Relaxed point defects in Ga27As25N2 (P1)

Each is one defect in a periodic cell, named by the atoms that it adds and removes. Nearby atoms may have rearranged, and its site needn't be the most stable one. Unless it was free, the lattice is the bulk crystal's, which may come from another functional.

One As vacancy (As49Ga54N4, charge -2, atomic moments summing to 0.6 μB), relaxed in r2SCAN:
107
Lattice="-3.4308 -11.3459 -0.0003 -13.6533 0.0002 0.0024 1.1922 5.8297 -15.1115" pbc="T T T"
Ga -9.068 -5.452 -15.075
Ga -13.56 1.888 -15.106
Ga 1.156 5.813 -15.091
As -12.467 3.694 -13.857
As -5.643 3.741 -13.87
As -14.763 -3.825 -13.823
As -13.472 -0.193 -13.801
As -6.797 -0.076 -13.824
As -8.104 -3.734 -13.644
Ga -3.373 3.024 -13.365
Ga -5.779 -4.459 -13.259
Ga -12.363 -4.086 -13.258
Ga -4.517 -0.747 -13.31
Ga -10.183 3.015 -13.315
Ga -11.258 -1.381 -13.23
As -5.683 -6.595 -12.063
As -12.487 -6.463 -12.118
As -10.256 0.838 -12.1
As -4.515 -2.792 -11.962
As -3.314 0.964 -12.048
Ga -2.181 -3.465 -11.665
Ga -1.005 0.201 -11.699
Ga -7.93 0.305 -11.663
Ga -6.784 4.128 -11.714
Ga 0.065 4.052 -11.705
Ga -9.719 -3.1 -11.5
As -9.137 -5.416 -10.483
As -2.201 -5.576 -10.428
As -14.472 -1.865 -10.401
As -7.92 -1.751 -10.363
As -6.735 2.04 -10.43
As 0.106 1.975 -10.421
Ga -6.868 -6.201 -9.961
Ga -12.036 -2.646 -9.999
Ga -13.565 -6.28 -9.934
Ga -11.243 1.27 -9.907
Ga -4.449 1.334 -9.908
Ga -5.65 -2.44 -9.796
As -5.662 -4.597 -8.594
As -4.382 -0.7 -8.566
As -10.192 3.038 -8.555
As -3.386 3.096 -8.562
As -12.478 -4.63 -8.545
As -11.269 -0.727 -8.524
Ga -10.168 -5.3 -8.285
Ga -3.334 -5.268 -8.296
Ga -1.998 -1.485 -8.279
Ga -7.861 2.364 -8.293
Ga -1.053 2.373 -8.318
Ga -8.927 -1.404 -8.197
As -9.037 -3.567 -6.987
As -2.188 -3.574 -6.982
As -1.089 0.364 -6.953
As -10.185 -7.301 -6.907
As -3.37 -7.292 -6.93
As -7.888 0.374 -6.915
Ga -13.659 -4.572 -6.408
Ga -6.853 -4.537 -6.434
Ga -12.331 -0.056 -6.402
Ga -5.487 -0.072 -6.423
Ga -14.673 -7.999 -6.289
Ga -7.853 -7.994 -6.292
As -12.56 -2.441 -5.451
N -13.702 -6.373 -5.352
N -6.869 -6.335 -5.373
As -5.723 -2.436 -5.44
N -4.513 1.433 -5.367
N -11.348 1.455 -5.352
Ga -11.754 -6.847 -5.027
Ga -4.928 -6.834 -5.037
Ga -9.451 0.795 -5.014
Ga -2.617 0.78 -5.026
Ga -10.307 -3.132 -4.948
Ga -3.469 -3.126 -4.948
As -11.446 -8.963 -3.835
As -4.628 -8.957 -3.829
As -10.287 -5.267 -3.804
As -3.453 -5.266 -3.811
As -9.202 -1.325 -3.757
As -2.353 -1.331 -3.752
Ga -9.005 -9.687 -3.657
Ga -15.836 -9.663 -3.643
Ga -14.694 -5.997 -3.631
Ga -7.871 -5.973 -3.648
Ga -13.684 -2.065 -3.364
Ga -6.876 -2.037 -3.361
As -14.788 -7.975 -2.204
As -7.967 -7.972 -2.233
As -13.704 -4.217 -2.204
As -6.885 -4.194 -2.21
As -12.567 -0.299 -2.145
As -5.715 -0.299 -2.133
Ga -12.486 -8.668 -1.67
Ga -5.7 -8.664 -1.658
Ga -11.399 -4.867 -1.661
Ga -4.577 -4.857 -1.679
Ga -3.458 -1.067 -1.611
Ga -10.305 -1.039 -1.611
As -11.411 -6.93 -0.371
As -4.604 -6.912 -0.366
As -3.41 -3.173 -0.368
As -10.28 -3.136 -0.369
As -12.582 -10.677 -0.32
As -5.794 -10.676 -0.291
Ga -9.123 -7.648 -0.039
Ga -2.302 -7.606 -0.027
Ga -7.975 -3.855 -0.025

One Ga vacancy (As50Ga53N4, charge -3), loosely relaxed in r2SCAN:
107
Lattice="-3.4308 -11.3459 -0.0003 -13.6533 0.0002 0.0024 1.1922 5.8297 -15.1115" pbc="T T T"
Ga -13.581 1.989 -15.107
Ga -12.451 5.798 -15.069
As -5.628 3.719 -13.886
As -14.742 -3.806 -13.809
As -7.917 -3.814 -13.823
As -13.611 -0.088 -13.836
As -6.773 -0.089 -13.841
As -12.456 3.715 -13.805
Ga -10.169 3.023 -13.35
Ga -3.356 3.027 -13.37
Ga -12.466 -4.513 -13.322
Ga -5.644 -4.514 -13.298
Ga -11.323 -0.754 -13.333
Ga -4.488 -0.762 -13.326
As -12.488 -6.593 -12.064
As -5.656 -6.613 -12.053
As -11.351 -2.794 -11.988
As -4.509 -2.798 -11.971
As -10.2 0.972 -12.046
As -3.357 0.98 -12.047
Ga -9.046 -3.485 -11.674
Ga -7.901 0.284 -11.693
Ga -1.049 0.281 -11.672
Ga -6.761 4.047 -11.732
Ga 0.087 4.05 -11.659
Ga -2.195 -3.497 -11.642
As -9.06 -5.577 -10.43
As -2.211 -5.572 -10.383
As -7.907 -1.767 -10.375
As -1.062 -1.77 -10.354
As -6.771 2.007 -10.401
As 0.088 1.99 -10.374
Ga -13.603 -6.379 -9.883
Ga -6.796 -6.278 -9.913
Ga -4.492 1.329 -9.899
Ga -12.44 -2.463 -9.789
Ga -5.651 -2.458 -9.796
Ga -11.225 1.412 -9.849
As -12.508 -4.607 -8.603
As -5.649 -4.598 -8.602
As -11.298 -0.676 -8.552
As -3.387 3.037 -8.555
As -4.466 -0.692 -8.549
As -10.336 3.101 -8.376
Ga -10.198 -5.267 -8.282
Ga -8.027 2.407 -8.315
Ga -3.358 -5.36 -8.218
Ga -8.981 -1.435 -8.208
Ga -2.138 -1.447 -8.187
Ga -1.032 2.441 -8.23
As -9.039 -3.569 -6.985
As -2.194 -3.584 -6.997
As -10.242 -7.292 -6.933
As -3.249 -7.342 -6.864
As -7.961 0.383 -6.942
As -1.104 0.367 -6.942
Ga -6.849 -4.538 -6.449
Ga -13.601 -4.437 -6.381
Ga -12.366 -0.185 -6.35
Ga -5.57 -0.062 -6.416
Ga -7.902 -7.97 -6.322
N -6.898 -6.325 -5.389
As -12.531 -2.446 -5.405
As -5.711 -2.445 -5.44
N -4.563 1.441 -5.383
Ga -4.919 -6.843 -5.162
N -13.487 -5.946 -5.221
N -11.413 1.004 -5.206
Ga -11.769 -6.739 -5.028
Ga -3.45 -3.148 -4.954
Ga -9.532 0.736 -5.013
Ga -2.644 0.797 -5.032
Ga -10.275 -3.139 -4.913
As -4.626 -8.95 -3.86
As -11.508 -8.936 -3.887
As -10.212 -5.269 -3.778
As -3.432 -5.293 -3.84
As -2.348 -1.331 -3.77
Ga -15.835 -9.748 -3.699
Ga -9.072 -9.657 -3.689
Ga -14.635 -5.918 -3.705
As -9.123 -1.361 -3.74
Ga -7.833 -5.962 -3.645
Ga -13.676 -2.066 -3.321
Ga -6.836 -2.091 -3.344
As -14.796 -7.964 -2.307
As -7.956 -7.981 -2.249
As -6.809 -4.233 -2.187
As -5.699 -0.296 -2.172
As -13.708 -4.197 -2.14
As -12.553 -0.308 -2.094
Ga -5.673 -8.672 -1.692
Ga -12.534 -8.646 -1.707
Ga -11.387 -4.85 -1.685
Ga -4.503 -4.884 -1.699
Ga -10.286 -1.066 -1.647
Ga -3.443 -1.051 -1.638
As -12.562 -10.68 -0.361
As -11.419 -6.922 -0.384
As -4.57 -6.936 -0.371
As -10.254 -3.144 -0.375
As -3.423 -3.143 -0.382
As -5.722 -10.692 -0.325
Ga -15.903 -7.625 -0.108
Ga -9.108 -7.612 -0.084
Ga -7.956 -3.871 -0.049
Ga -6.825 -0.001 -0.025

One interstitial N atom (As50Ga54N5, charge +1), loosely relaxed in r2SCAN:
109
Lattice="-3.4308 -11.3459 -0.0003 -13.6533 0.0002 0.0024 1.1922 5.8297 -15.1115" pbc="T T T"
Ga -6.8 1.988 -15.107
As -12.474 3.733 -13.896
As -5.644 3.741 -13.865
As -14.754 -3.81 -13.827
As -7.932 -3.794 -13.802
As -13.638 -0.064 -13.837
As -6.799 -0.058 -13.799
Ga -10.208 3.043 -13.355
Ga -3.372 3.04 -13.364
Ga -12.488 -4.507 -13.273
Ga -5.665 -4.51 -13.312
Ga -11.357 -0.731 -13.284
Ga -4.522 -0.744 -13.299
As -5.662 -6.605 -12.061
As -12.491 -6.611 -12.047
As -11.345 -2.789 -11.964
As -4.504 -2.811 -12
As -10.192 1.004 -12.03
As -3.362 0.996 -12.026
Ga -2.201 -3.51 -11.682
Ga -7.901 0.289 -11.651
Ga -1.064 0.287 -11.677
Ga -6.752 4.063 -11.706
Ga 0.078 4.061 -11.743
Ga -9.038 -3.476 -11.646
As -9.056 -5.569 -10.404
As -2.223 -5.588 -10.42
As -7.862 -1.772 -10.36
As -1.047 -1.794 -10.403
As -6.742 2.014 -10.378
As 0.089 2.023 -10.416
Ga -13.61 -6.291 -9.908
Ga -6.79 -6.284 -9.919
Ga -11.28 1.34 -9.873
Ga -4.467 1.333 -9.852
Ga -12.439 -2.453 -9.785
Ga -5.609 -2.494 -9.839
As -12.497 -4.601 -8.586
As -5.656 -4.611 -8.592
As -11.222 -0.698 -8.555
As -4.419 -0.748 -8.569
As -10.166 3.046 -8.506
As -3.379 3.071 -8.484
Ga -3.346 -5.286 -8.287
Ga -10.176 -5.225 -8.28
Ga -2.097 -1.503 -8.251
Ga -1.043 2.39 -8.295
Ga -8.916 -1.437 -8.207
Ga -7.831 2.352 -8.232
As -0.944 0.3 -7.085
As -2.2 -3.591 -6.991
As -9.022 -3.548 -6.97
As -3.37 -7.289 -6.909
As -10.218 -7.234 -6.891
As -7.894 0.34 -6.875
Ga -13.67 -4.532 -6.426
Ga -6.831 -4.491 -6.436
Ga -5.594 -0.483 -6.431
Ga -12.273 -0.087 -6.431
Ga -14.686 -7.979 -6.287
Ga -7.829 -7.667 -6.263
N -4.301 0.844 -5.563
N -13.718 -6.309 -5.369
As -12.545 -2.438 -5.446
N -11.376 1.439 -5.37
N -6.833 -6.188 -5.329
As -5.723 -2.606 -5.334
N -8.24 -9.34 -5.17
Ga -2.329 0.609 -5.172
Ga -11.787 -6.771 -5.015
Ga -4.918 -6.801 -5.026
Ga -9.491 0.787 -4.996
Ga -3.426 -3.195 -4.937
Ga -10.3 -3.126 -4.938
As -4.676 -8.963 -3.881
As -11.673 -8.864 -3.772
As -3.435 -5.295 -3.772
As -10.287 -5.24 -3.785
As -2.318 -1.397 -3.773
As -9.203 -1.321 -3.753
Ga -15.882 -9.668 -3.672
Ga -14.688 -5.972 -3.632
Ga -7.865 -5.874 -3.617
Ga -9.359 -9.468 -3.488
Ga -13.644 -2.088 -3.349
Ga -6.903 -2.032 -3.313
As -14.873 -7.955 -2.214
As -7.998 -7.883 -2.21
As -13.698 -4.221 -2.19
As -12.548 -0.292 -2.171
As -5.743 -0.233 -2.187
As -6.88 -4.17 -2.143
Ga -5.732 -8.665 -1.691
Ga -11.393 -4.852 -1.651
Ga -4.571 -4.846 -1.663
Ga -3.479 -1.01 -1.68
Ga -12.637 -8.618 -1.57
Ga -10.301 -1.037 -1.619
As -4.647 -6.909 -0.364
As -10.283 -3.122 -0.369
As -3.462 -3.101 -0.402
As -12.583 -10.682 -0.307
As -5.754 -10.682 -0.349
As -11.452 -6.897 -0.329
Ga -10.265 -11.325 0
Ga -9.137 -7.579 -0.018
Ga -2.345 -7.59 -0.046
Ga -1.167 -3.845 -0.045
Ga -0.01 0.009 -0.023

One interstitial N atom (As50Ga54N5, charge +3), loosely relaxed in r2SCAN:
109
Lattice="-3.4308 -11.3459 -0.0003 -13.6533 0.0002 0.0024 1.1922 5.8297 -15.1115" pbc="T T T"
Ga 1.139 5.769 -15.101
Ga -1.195 -1.762 -14.894
Ga -0.119 1.711 -14.889
As -12.484 3.599 -13.948
As -5.67 3.761 -13.902
As -14.798 -3.889 -13.768
As -7.941 -3.792 -13.803
As -6.793 -0.04 -13.819
As -13.694 -0.183 -13.465
Ga -10.191 3.008 -13.386
Ga -3.403 3.032 -13.369
Ga -12.488 -4.507 -13.291
Ga -5.675 -4.526 -13.278
Ga -11.332 -0.754 -13.251
Ga -4.533 -0.757 -13.266
As -12.499 -6.618 -12.094
As -5.67 -6.627 -12.06
As -11.351 -2.811 -11.96
As -4.551 -2.803 -11.955
As -10.186 0.994 -12.037
As -3.401 1.003 -12.017
Ga 0.068 3.994 -11.77
Ga -7.899 0.272 -11.672
Ga -6.762 4.046 -11.736
Ga -9.04 -3.489 -11.641
Ga -2.254 -3.528 -11.625
Ga -1.169 0.249 -11.42
As -9.045 -5.59 -10.435
As -2.256 -5.632 -10.433
As -7.898 -1.766 -10.355
As -6.763 2.009 -10.413
As -1.123 -1.846 -10.265
As 0.062 2.013 -10.35
Ga -13.628 -6.303 -9.962
Ga -6.788 -6.308 -9.92
Ga -11.306 1.302 -9.911
Ga -4.497 1.319 -9.873
Ga -12.475 -2.479 -9.796
Ga -5.644 -2.468 -9.773
As -12.463 -4.636 -8.646
As -5.666 -4.621 -8.591
As -11.271 -0.72 -8.572
As -10.202 3.021 -8.603
As -4.474 -0.694 -8.519
As -3.394 3.037 -8.527
Ga -10.147 -5.286 -8.297
Ga -3.363 -5.316 -8.293
Ga -7.887 2.348 -8.302
Ga -1.085 2.343 -8.253
Ga -8.942 -1.456 -8.194
Ga -2.175 -1.497 -8.135
As -10.193 -7.31 -6.957
As -9.031 -3.575 -6.984
As -2.22 -3.626 -6.968
As -3.384 -7.324 -6.928
As -1.135 0.334 -6.907
As -7.954 0.372 -6.919
Ga -13.653 -4.572 -6.535
Ga -12.384 -0.166 -6.475
Ga -14.699 -8.055 -6.42
Ga -6.847 -4.559 -6.442
Ga -5.559 -0.057 -6.396
Ga -7.876 -7.999 -6.298
N -13.682 -6.433 -5.583
N -6.858 -6.349 -5.402
As -12.565 -2.497 -5.436
As -5.736 -2.442 -5.449
N -11.391 1.406 -5.425
N -4.574 1.45 -5.354
Ga -11.758 -6.875 -5.115
Ga -4.934 -6.829 -5.084
Ga -10.293 -3.156 -4.952
Ga -3.489 -3.149 -4.958
Ga -9.486 0.785 -5.011
Ga -2.689 0.785 -5.017
Ga -14.728 -5.954 -4.012
As -10.213 -5.321 -3.891
Ga -12.649 1.445 -3.931
As -11.54 -8.918 -3.8
As -4.685 -8.921 -3.82
As -3.482 -5.272 -3.825
As -9.191 -1.333 -3.789
As -2.418 -1.324 -3.762
Ga -7.823 -5.985 -3.681
Ga -9.052 -9.669 -3.639
Ga -6.876 -2.07 -3.373
Ga -13.748 -1.966 -3.38
As -13.471 -4.312 -2.646
As -7.961 -7.959 -2.241
As -6.869 -4.221 -2.224
As -5.743 -0.301 -2.165
As -12.521 -0.227 -2.146
As -14.598 -7.011 -1.717
Ga -4.566 -4.885 -1.664
Ga -11.186 -4.843 -1.749
Ga -10.24 -0.98 -1.66
Ga -5.702 -8.676 -1.612
Ga -12.469 -8.455 -1.599
Ga -3.497 -1.078 -1.617
N -14.366 -5.203 -1.281
As -12.61 -10.552 -0.357
As -3.464 -3.163 -0.368
As -10.248 -3.063 -0.412
As -5.775 -10.713 -0.318
As -4.647 -6.912 -0.314
As -11.343 -6.782 -0.289
Ga -7.957 -3.853 -0.06
Ga -10.291 -11.297 -0.028
Ga -9.057 -7.605 -0.044

One interstitial N atom (As50Ga54N5, charge -1), loosely relaxed in r2SCAN:
109
Lattice="-3.4308 -11.3459 -0.0003 -13.6533 0.0002 0.0024 1.1922 5.8297 -15.1115" pbc="T T T"
Ga -5.672 5.764 -15.024
As -12.45 3.728 -13.901
As -14.758 -3.804 -13.809
As -7.943 -3.826 -13.81
As -13.609 -0.073 -13.836
As -6.793 -0.119 -13.828
As -5.66 3.664 -13.815
Ga -10.185 3.024 -13.368
Ga -3.357 3.027 -13.372
Ga -12.495 -4.519 -13.275
Ga -5.654 -4.484 -13.336
Ga -11.328 -0.755 -13.307
Ga -4.5 -0.737 -13.31
As -5.637 -6.583 -12.122
As -12.487 -6.625 -12.044
As -11.361 -2.798 -11.963
As -4.528 -2.787 -11.985
As -10.175 0.982 -12.043
As -3.347 0.99 -12.031
Ga 0.091 4.071 -11.753
Ga -9.048 -3.49 -11.657
Ga -2.23 -3.482 -11.672
Ga -7.886 0.258 -11.674
Ga -1.05 0.283 -11.68
Ga -6.755 4.022 -11.67
As -9.051 -5.582 -10.411
As -2.227 -5.569 -10.423
As -7.88 -1.792 -10.365
As -1.093 -1.773 -10.367
As -6.742 1.972 -10.368
As 0.109 2.027 -10.435
Ga -6.749 -6.238 -9.997
Ga -13.625 -6.295 -9.911
Ga -11.274 1.323 -9.89
Ga -4.438 1.347 -9.856
Ga -12.497 -2.477 -9.79
Ga -5.596 -2.423 -9.789
As -12.476 -4.631 -8.587
As -5.658 -4.578 -8.606
As -11.302 -0.719 -8.577
As -3.327 3.135 -8.619
As -4.467 -0.669 -8.481
As -10.183 3.042 -8.522
Ga -3.345 -5.246 -8.282
Ga -9.028 -1.505 -8.255
Ga -1.03 2.4 -8.32
Ga -10.164 -5.339 -8.245
Ga -2.13 -1.42 -8.19
Ga -7.863 2.315 -8.236
As -9.038 -3.602 -6.985
As -2.191 -3.553 -6.979
As -8.072 0.279 -6.952
As -0.983 0.377 -6.999
As -10.142 -7.36 -6.878
As -3.354 -7.268 -6.927
Ga -13.656 -4.537 -6.425
Ga -6.817 -4.508 -6.42
Ga -5.766 -0.287 -6.389
Ga -12.309 -0.068 -6.426
Ga -14.679 -7.984 -6.286
Ga -7.683 -7.835 -6.337
N -3.977 1.786 -5.516
N -13.686 -6.33 -5.369
N -6.792 -6.236 -5.368
As -5.76 -2.539 -5.401
As -12.546 -2.432 -5.434
N -11.369 1.442 -5.361
N -5.122 1.056 -5.188
Ga -2.35 0.924 -5.059
Ga -11.746 -6.852 -5.024
Ga -4.868 -6.762 -5.019
Ga -9.495 0.771 -5.002
Ga -10.301 -3.153 -4.942
Ga -3.453 -3.072 -4.946
As -11.601 -8.949 -3.763
As -4.477 -8.854 -3.789
As -10.265 -5.287 -3.808
As -3.399 -5.205 -3.804
As -9.19 -1.354 -3.755
As -2.355 -1.233 -3.809
Ga -7.845 -6 -3.658
Ga -15.784 -9.638 -3.625
Ga -14.663 -5.954 -3.636
Ga -9.29 -9.792 -3.522
Ga -13.716 -2.029 -3.367
Ga -6.888 -2.111 -3.317
As -7.995 -8.046 -2.304
As -14.783 -7.93 -2.185
As -6.882 -4.258 -2.173
As -13.68 -4.185 -2.206
As -12.525 -0.29 -2.165
As -5.789 -0.385 -2.037
Ga -5.698 -8.648 -1.7
Ga -11.383 -4.866 -1.681
Ga -4.553 -4.857 -1.684
Ga -3.474 -1.026 -1.667
Ga -12.562 -8.633 -1.579
Ga -10.284 -1.06 -1.623
As -5.739 -10.67 -0.363
As -4.619 -6.906 -0.363
As -10.259 -3.149 -0.382
As -3.44 -3.122 -0.405
As -12.582 -10.699 -0.297
As -11.397 -6.909 -0.342
Ga -9.089 -7.646 -0.104
Ga -2.317 -7.596 -0.052
Ga -3.429 -11.331 -0.024
Ga -14.801 -3.856 -0.048
Ga -7.976 -3.899 -0.015

One interstitial N atom (As50Ga54N5, charge -3), loosely relaxed in r2SCAN:
109
Lattice="-3.4308 -11.3459 -0.0003 -13.6533 0.0002 0.0024 1.1922 5.8297 -15.1115" pbc="T T T"
Ga -2.297 -5.612 -14.85
As -5.636 3.706 -13.898
As -7.945 -3.814 -13.788
As -13.624 -0.11 -13.844
As -6.778 -0.096 -13.828
As -12.536 3.596 -13.755
As -14.785 -3.806 -13.728
Ga -10.217 2.989 -13.396
Ga -3.359 3.017 -13.391
Ga -12.487 -4.493 -13.316
Ga -5.674 -4.503 -13.282
Ga -11.344 -0.773 -13.322
Ga -4.494 -0.768 -13.314
As -12.493 -6.628 -12.147
As -5.683 -6.62 -12.053
As -10.207 0.964 -12.034
As -3.359 0.983 -12.044
As -11.377 -2.789 -11.939
As -4.534 -2.794 -11.943
Ga -6.763 4.042 -11.753
Ga -9.075 -3.478 -11.65
Ga -7.905 0.269 -11.687
Ga -1.061 0.256 -11.681
Ga -2.22 -3.465 -11.599
Ga 0.035 3.996 -11.643
As -9.087 -5.583 -10.433
As -2.247 -5.59 -10.419
As -6.744 2 -10.423
As 0.067 1.957 -10.352
As -7.92 -1.766 -10.348
As -1.072 -1.764 -10.313
Ga -13.602 -6.286 -10.031
Ga -6.824 -6.27 -9.928
Ga -11.28 1.294 -9.851
Ga -4.46 1.325 -9.881
Ga -5.659 -2.443 -9.77
Ga -12.466 -2.46 -9.721
As -12.536 -4.657 -8.63
As -5.687 -4.601 -8.599
As -10.195 3.103 -8.616
As -4.451 -0.695 -8.528
As -3.395 3.074 -8.536
As -11.309 -0.687 -8.425
Ga -10.211 -5.262 -8.288
Ga -3.377 -5.267 -8.278
Ga -7.894 2.371 -8.301
Ga -2.122 -1.452 -8.154
Ga -8.976 -1.448 -8.172
Ga -1.081 2.353 -8.248
As -9.045 -3.588 -6.97
As -2.209 -3.608 -6.975
As -10.224 -7.284 -6.925
As -3.379 -7.274 -6.925
As -7.91 0.372 -6.939
As -1.123 0.371 -6.918
Ga -14.618 -7.866 -6.351
Ga -13.667 -4.696 -6.397
Ga -6.855 -4.533 -6.422
Ga -5.534 -0.064 -6.396
Ga -7.89 -7.975 -6.284
Ga -12.308 0.166 -6.272
As -12.662 -2.732 -5.663
N -11.174 1.764 -5.533
N -6.892 -6.331 -5.37
As -5.736 -2.439 -5.409
N -4.57 1.464 -5.364
N -13.694 -6.392 -5.35
Ga -9.477 0.903 -5.067
Ga -11.746 -6.835 -5
Ga -4.941 -6.838 -5.016
Ga -10.432 -3.144 -4.984
Ga -2.658 0.823 -5.011
Ga -3.454 -3.111 -4.921
N -12.413 -0.25 -4.467
Ga -15.802 -9.852 -3.761
As -11.431 -8.95 -3.804
As -4.633 -8.947 -3.824
As -10.271 -5.262 -3.795
As -3.446 -5.267 -3.811
As -9.34 -1.278 -3.805
As -2.322 -1.282 -3.791
Ga -13.484 -1.622 -3.657
Ga -9.028 -9.665 -3.637
Ga -14.649 -5.975 -3.592
Ga -7.886 -5.977 -3.636
Ga -7.004 -2.024 -3.382
As -14.827 -8.049 -2.281
As -13.699 -4.063 -2.321
As -7.953 -7.978 -2.207
As -6.89 -4.196 -2.218
As -5.724 -0.322 -2.174
As -12.641 -0.258 -1.785
Ga -12.549 -8.655 -1.661
Ga -5.674 -8.676 -1.658
Ga -11.472 -4.854 -1.704
Ga -4.574 -4.858 -1.691
Ga -3.438 -1.059 -1.66
Ga -10.406 -1.032 -1.608
As -11.433 -6.915 -0.37
As -4.584 -6.923 -0.361
As -10.279 -3.167 -0.408
As -3.419 -3.152 -0.4
As -12.564 -10.695 -0.339
As -5.749 -10.704 -0.287
Ga -15.927 -7.668 -0.089
Ga -9.13 -7.618 -0.058
Ga -14.759 -3.92 -0.123
Ga -7.994 -3.884 -0.049
Ga -6.828 0.004 -0.017

One interstitial N atom (As50Ga54N5, charge +2, atomic moments summing to 0.6 μB), loosely relaxed in r2SCAN:
109
Lattice="-3.4308 -11.3459 -0.0003 -13.6533 0.0002 0.0024 1.1922 5.8297 -15.1115" pbc="T T T"
Ga 1.138 5.773 -15.096
Ga -1.198 -1.761 -14.9
Ga -0.119 1.704 -14.891
As -12.484 3.597 -13.947
As -5.666 3.755 -13.903
As -14.791 -3.888 -13.766
As -7.935 -3.793 -13.803
As -6.78 -0.04 -13.815
As -13.687 -0.192 -13.467
Ga -10.196 3.005 -13.389
Ga -3.402 3.036 -13.366
Ga -12.486 -4.509 -13.293
Ga -5.675 -4.52 -13.273
Ga -11.331 -0.758 -13.255
Ga -4.53 -0.75 -13.26
As -12.498 -6.625 -12.099
As -5.67 -6.627 -12.062
As -11.344 -2.817 -11.961
As -4.546 -2.803 -11.952
As -10.183 0.986 -12.04
As -3.393 1.001 -12.015
Ga 0.064 3.999 -11.77
Ga -7.897 0.274 -11.674
Ga -6.763 4.044 -11.739
Ga -9.037 -3.491 -11.641
Ga -2.253 -3.522 -11.625
Ga -1.166 0.252 -11.427
As -9.048 -5.596 -10.437
As -2.253 -5.632 -10.436
As -7.893 -1.769 -10.357
As -6.757 2.004 -10.416
As 0.068 2.01 -10.354
As -1.117 -1.845 -10.265
Ga -13.629 -6.302 -9.967
Ga -6.791 -6.307 -9.922
Ga -11.304 1.304 -9.914
Ga -4.492 1.323 -9.874
Ga -12.474 -2.48 -9.799
Ga -5.642 -2.465 -9.771
As -12.465 -4.639 -8.649
As -5.669 -4.624 -8.596
As -11.269 -0.72 -8.573
As -10.2 3.02 -8.605
As -4.472 -0.692 -8.519
As -3.39 3.037 -8.526
Ga -10.151 -5.287 -8.298
Ga -3.363 -5.311 -8.295
Ga -7.884 2.349 -8.306
Ga -1.079 2.348 -8.257
Ga -8.941 -1.457 -8.196
Ga -2.173 -1.492 -8.136
As -10.192 -7.314 -6.956
As -9.034 -3.58 -6.988
As -2.224 -3.622 -6.969
As -3.382 -7.32 -6.927
As -1.134 0.34 -6.906
As -7.953 0.373 -6.921
Ga -13.658 -4.569 -6.536
Ga -12.386 -0.167 -6.475
Ga -14.699 -8.054 -6.42
Ga -6.848 -4.553 -6.446
Ga -5.56 -0.056 -6.397
Ga -7.876 -7.998 -6.297
N -13.686 -6.432 -5.581
As -5.744 -2.436 -5.456
N -6.861 -6.346 -5.404
As -12.567 -2.496 -5.437
N -11.393 1.406 -5.424
N -4.575 1.45 -5.351
Ga -11.762 -6.874 -5.112
Ga -4.935 -6.82 -5.082
Ga -10.294 -3.152 -4.952
Ga -3.502 -3.141 -4.959
Ga -9.487 0.784 -5.008
Ga -2.689 0.786 -5.012
Ga -14.741 -5.954 -4.009
As -10.214 -5.322 -3.895
Ga -12.653 1.442 -3.931
As -11.547 -8.919 -3.797
As -4.688 -8.917 -3.816
As -3.492 -5.264 -3.827
As -9.188 -1.336 -3.786
As -2.417 -1.325 -3.76
Ga -7.827 -5.982 -3.681
Ga -9.058 -9.669 -3.636
Ga -6.87 -2.069 -3.371
Ga -13.751 -1.97 -3.377
As -13.468 -4.319 -2.649
As -7.964 -7.961 -2.241
As -6.87 -4.221 -2.222
As -5.742 -0.304 -2.158
As -12.521 -0.229 -2.145
Ga -11.193 -4.849 -1.752
As -14.598 -7.022 -1.725
Ga -4.571 -4.886 -1.659
Ga -10.241 -0.982 -1.657
Ga -5.71 -8.671 -1.608
Ga -12.482 -8.445 -1.591
Ga -3.494 -1.071 -1.612
N -14.363 -5.209 -1.279
As -12.607 -10.559 -0.358
As -3.464 -3.165 -0.368
As -10.252 -3.072 -0.415
As -5.772 -10.711 -0.313
As -4.646 -6.915 -0.309
As -11.331 -6.79 -0.287
Ga -7.963 -3.85 -0.057
Ga -10.294 -11.294 -0.021
Ga -9.051 -7.594 -0.035
